Relaxed structures from a DFT study of these cases:
- Ru (P63/mmc)
- pseudomorphic Ru on Au(111)

They can include metastable forms and reference structures, such as a clean host or a free molecule. Learned potentials proposed many of the starting structures, and made any amorphous part.

Whole layers (Au8Ru, net moment 2 μB), relaxed in r2SCAN+rVV10 with the first 2 atoms held:
9
Lattice="2.8996 0 0 1.4498 2.5112 0 0 0 38.6" pbc="T T F"
Au 1.45 0.837 2
Au 2.9 1.674 4.367
Au 0 0 6.728
Au 1.45 0.837 9.102
Au 2.9 1.674 11.473
Au 1.45 2.511 13.849
Au 1.45 0.837 16.222
Au 2.9 1.673 18.59
Ru 1.45 2.51 20.815

Whole layers (Au8Ru, net moment 2 μB), relaxed in r2SCAN+rVV10 with the first 2 atoms held:
9
Lattice="2.8996 0 0 1.4498 2.5112 0 0 0 38.6" pbc="T T F"
Au 1.45 0.837 2
Au 2.9 1.674 4.367
Au 1.452 2.508 6.729
Au 1.454 0.83 9.103
Au 2.907 1.664 11.475
Au 1.459 2.498 13.85
Au 1.461 0.822 16.224
Au 2.912 1.657 18.612
Ru 1.462 0.82 20.853

Whole layers (Au8Ru, net moment 1.4 μB), relaxed in PBEsol with the first 2 atoms held:
9
Lattice="2.8872 0 0 1.4436 2.5004 0 0 0 38.4352" pbc="T T F"
Au 1.444 0.834 1.992
Au 2.887 1.667 4.349
Au 0 0 6.698
Au 1.444 0.834 9.06
Au 2.887 1.667 11.421
Au 0 0 13.785
Au 1.444 0.833 16.142
Au 2.888 1.667 18.497
Ru 0 0 20.684

Whole layers (Au8Ru, net moment 1.5 μB), relaxed in rev-vdW-DF2 with the first 2 atoms held:
9
Lattice="2.9225 0 0 1.4612 2.5309 0 0 0 38.9042" pbc="T T F"
Au 1.461 0.844 2.016
Au 2.922 1.687 4.402
Au 0 0 6.779
Au 1.461 0.844 9.168
Au 2.922 1.687 11.556
Au 0 0 13.947
Au 1.461 0.843 16.332
Au 2.922 1.687 18.712
Ru 1.461 2.531 20.924

Whole layers (Au8Ru, net moment 1.6 μB), relaxed in RPBE with the first 2 atoms held:
9
Lattice="2.9686 0 0 1.4843 2.5709 0 0 0 39.5179" pbc="T T F"
Au 1.484 0.857 2.048
Au 2.969 1.714 4.471
Au 0 0 6.886
Au 1.484 0.857 9.313
Au 2.969 1.714 11.739
Au 1.484 2.57 14.17
Au 1.484 0.856 16.595
Au 2.969 1.713 19.015
Ru 1.484 2.57 21.252

Whole layers (Au8Ru2), relaxed in r2SCAN+rVV10 with the first 2 atoms held:
10
Lattice="2.8996 0 0 1.4498 2.5112 0 0 0 38.6" pbc="T T F"
Au 1.45 0.837 2
Au 2.9 1.674 4.367
Au 0.001 0 6.729
Au 1.451 0.838 9.102
Au 2.902 1.675 11.475
Au 0.003 0.002 13.85
Au 1.453 0.839 16.226
Au 2.903 1.677 18.609
Ru 0.003 0.004 20.922
Ru 1.453 0.841 22.812

Whole layers (Au8Ru2), relaxed in r2SCAN+rVV10 with the first 2 atoms held:
10
Lattice="2.8996 0 0 1.4498 2.5112 0 0 0 38.6" pbc="T T F"
Au 1.45 0.837 2
Au 2.9 1.674 4.367
Au 2.9 0.001 6.73
Au 1.45 0.839 9.102
Au 2.9 1.678 11.476
Au 2.899 0.005 13.851
Au 1.45 0.842 16.225
Au 2.899 1.68 18.602
Ru 2.899 0.006 20.877
Ru 2.899 1.68 22.765

Whole layers (Au8Ru2), relaxed in PBEsol with the first 2 atoms held:
10
Lattice="2.8872 0 0 1.4436 2.5004 0 0 0 38.4352" pbc="T T F"
Au 1.444 0.834 1.992
Au 2.887 1.667 4.349
Au 2.882 0.009 6.698
Au 1.434 0.853 9.059
Au 2.873 1.694 11.42
Au 2.871 0.033 13.783
Au 1.425 0.869 16.145
Au 2.869 1.703 18.512
Ru 2.868 0.035 20.775
Ru 2.868 1.702 22.665

Whole layers (Au8Ru2), relaxed in rev-vdW-DF2 with the first 2 atoms held:
10
Lattice="2.9225 0 0 1.4612 2.5309 0 0 0 38.9042" pbc="T T F"
Au 1.461 0.844 2.016
Au 2.922 1.687 4.402
Au 0 0 6.782
Au 1.461 0.844 9.174
Au 2.922 1.688 11.566
Au 2.922 0.001 13.96
Au 1.461 0.845 16.353
Au 2.922 1.689 18.749
Ru 2.922 0.002 21.03
Ru 2.922 1.689 22.925

Whole layers (Au8Ru2), relaxed in RPBE with the first 2 atoms held:
10
Lattice="2.9686 0 0 1.4843 2.5709 0 0 0 39.5179" pbc="T T F"
Au 1.484 0.857 2.048
Au 2.969 1.714 4.471
Au 2.969 0.001 6.889
Au 1.484 0.86 9.318
Au 2.969 1.718 11.75
Au 2.968 0.005 14.182
Au 1.484 0.863 16.614
Au 2.968 1.721 19.052
Ru 2.968 0.007 21.361
Ru 2.968 1.721 23.257

Whole layers (Au8Ru3), relaxed in r2SCAN+rVV10 with the first 2 atoms held:
11
Lattice="2.8996 0 0 1.4498 2.5112 0 0 0 38.6" pbc="T T F"
Au 1.45 0.837 2
Au 2.9 1.674 4.367
Au 4.34 2.51 6.729
Au 1.431 0.835 9.103
Au 2.871 1.67 11.477
Au 4.31 2.507 13.851
Au 1.401 0.833 16.224
Au 2.845 1.671 18.596
Ru 4.292 2.509 20.854
Ru 2.842 1.672 22.819
Ru 4.292 2.509 24.76

Whole layers (Au8Ru3), relaxed in r2SCAN+rVV10 with the first 2 atoms held:
11
Lattice="2.8996 0 0 1.4498 2.5112 0 0 0 38.6" pbc="T T F"
Au 1.45 0.837 2
Au 2.9 1.674 4.367
Au 0.008 0 6.729
Au 1.466 0.837 9.103
Au 2.924 1.675 11.477
Au 0.031 0.002 13.852
Au 1.486 0.84 16.229
Au 2.937 1.678 18.595
Ru 0.038 0.004 20.844
Ru 2.938 1.679 22.87
Ru 1.488 0.842 24.861

Whole layers (Au8Ru3), relaxed in PBEsol with the first 2 atoms held:
11
Lattice="2.8872 0 0 1.4436 2.5004 0 0 0 38.4352" pbc="T T F"
Au 1.444 0.834 1.992
Au 2.887 1.667 4.349
Au 0.005 0.001 6.698
Au 1.453 0.835 9.06
Au 2.901 1.669 11.422
Au 0.017 0.002 13.785
Au 1.463 0.835 16.147
Au 2.908 1.669 18.51
Ru 0.021 0.002 20.76
Ru 2.909 1.669 22.729
Ru 0.022 0.002 24.669

Whole layers (Au8Ru3), relaxed in rev-vdW-DF2 with the first 2 atoms held:
11
Lattice="2.9225 0 0 1.4612 2.5309 0 0 0 38.9042" pbc="T T F"
Au 1.461 0.844 2.016
Au 2.922 1.687 4.402
Au 2.921 0 6.781
Au 1.458 0.843 9.173
Au 2.918 1.687 11.566
Au 4.377 2.531 13.958
Au 1.453 0.843 16.35
Au 2.913 1.687 18.742
Ru 4.374 2.53 21.008
Ru 2.913 1.687 22.981
Ru 4.374 2.53 24.928

Whole layers (Au8Ru3), relaxed in RPBE with the first 2 atoms held:
11
Lattice="2.9686 0 0 1.4843 2.5709 0 0 0 39.5179" pbc="T T F"
Au 1.484 0.857 2.048
Au 2.969 1.714 4.471
Au 2.965 0 6.889
Au 1.476 0.857 9.321
Au 2.956 1.714 11.754
Au 4.436 2.57 14.187
Au 1.464 0.856 16.619
Au 2.947 1.713 19.051
Ru 4.432 2.57 21.343
Ru 2.948 1.713 23.319
Ru 4.432 2.57 25.269

Whole layers (Au8Ru, net moment 1.8 μB), relaxed in r2SCAN+rVV10 with the first 2 atoms held:
9
Lattice="2.8996 0 0 1.4498 2.5112 0 0 0 38.6" pbc="T T F"
Au 1.45 0.837 2
Au 2.9 1.674 4.367
Au 2.9 0.001 6.728
Au 1.45 0.839 9.099
Au 2.9 1.677 11.47
Au 2.9 0.003 13.846
Au 1.45 0.84 16.208
Ru 2.9 1.677 18.441
Au 2.9 0.003 20.693

Whole layers (Au8Ru, net moment 1.9 μB), relaxed in r2SCAN+rVV10 with the first 2 atoms held:
9
Lattice="2.8996 0 0 1.4498 2.5112 0 0 0 38.6" pbc="T T F"
Au 1.45 0.837 2
Au 2.9 1.674 4.367
Au 0.001 0.001 6.729
Au 1.452 0.838 9.101
Au 2.903 1.676 11.474
Au 0.004 0.002 13.851
Au 1.454 0.839 16.218
Ru 2.903 1.676 18.457
Au 1.454 0.839 20.715

Whole layers (Au8Ru, net moment 1.2 μB), relaxed in PBEsol with the first 2 atoms held:
9
Lattice="2.8872 0 0 1.4436 2.5004 0 0 0 38.4352" pbc="T T F"
Au 1.444 0.834 1.992
Au 2.887 1.667 4.349
Au 2.887 0.001 6.697
Au 1.444 0.835 9.058
Au 2.887 1.67 11.42
Au 2.887 0.003 13.785
Au 1.444 0.837 16.129
Ru 2.887 1.671 18.321
Au 2.887 0.004 20.538

Whole layers (Au8Ru, net moment 1.3 μB), relaxed in rev-vdW-DF2 with the first 2 atoms held:
9
Lattice="2.9225 0 0 1.4612 2.5309 0 0 0 38.9042" pbc="T T F"
Au 1.461 0.844 2.016
Au 2.922 1.687 4.402
Au 1.462 2.53 6.782
Au 1.463 0.842 9.173
Au 2.925 1.684 11.566
Au 1.464 2.528 13.962
Au 1.464 0.84 16.335
Ru 2.925 1.683 18.549
Au 1.464 2.527 20.792

Whole layers (Au8Ru, net moment 1.5 μB), relaxed in RPBE with the first 2 atoms held:
9
Lattice="2.9686 0 0 1.4843 2.5709 0 0 0 39.5179" pbc="T T F"
Au 1.484 0.857 2.048
Au 2.969 1.714 4.471
Au 1.484 2.568 6.888
Au 1.484 0.851 9.317
Au 2.969 1.705 11.749
Au 1.484 2.56 14.186
Au 1.484 0.845 16.599
Ru 2.969 1.702 18.845
Au 1.484 2.559 21.118
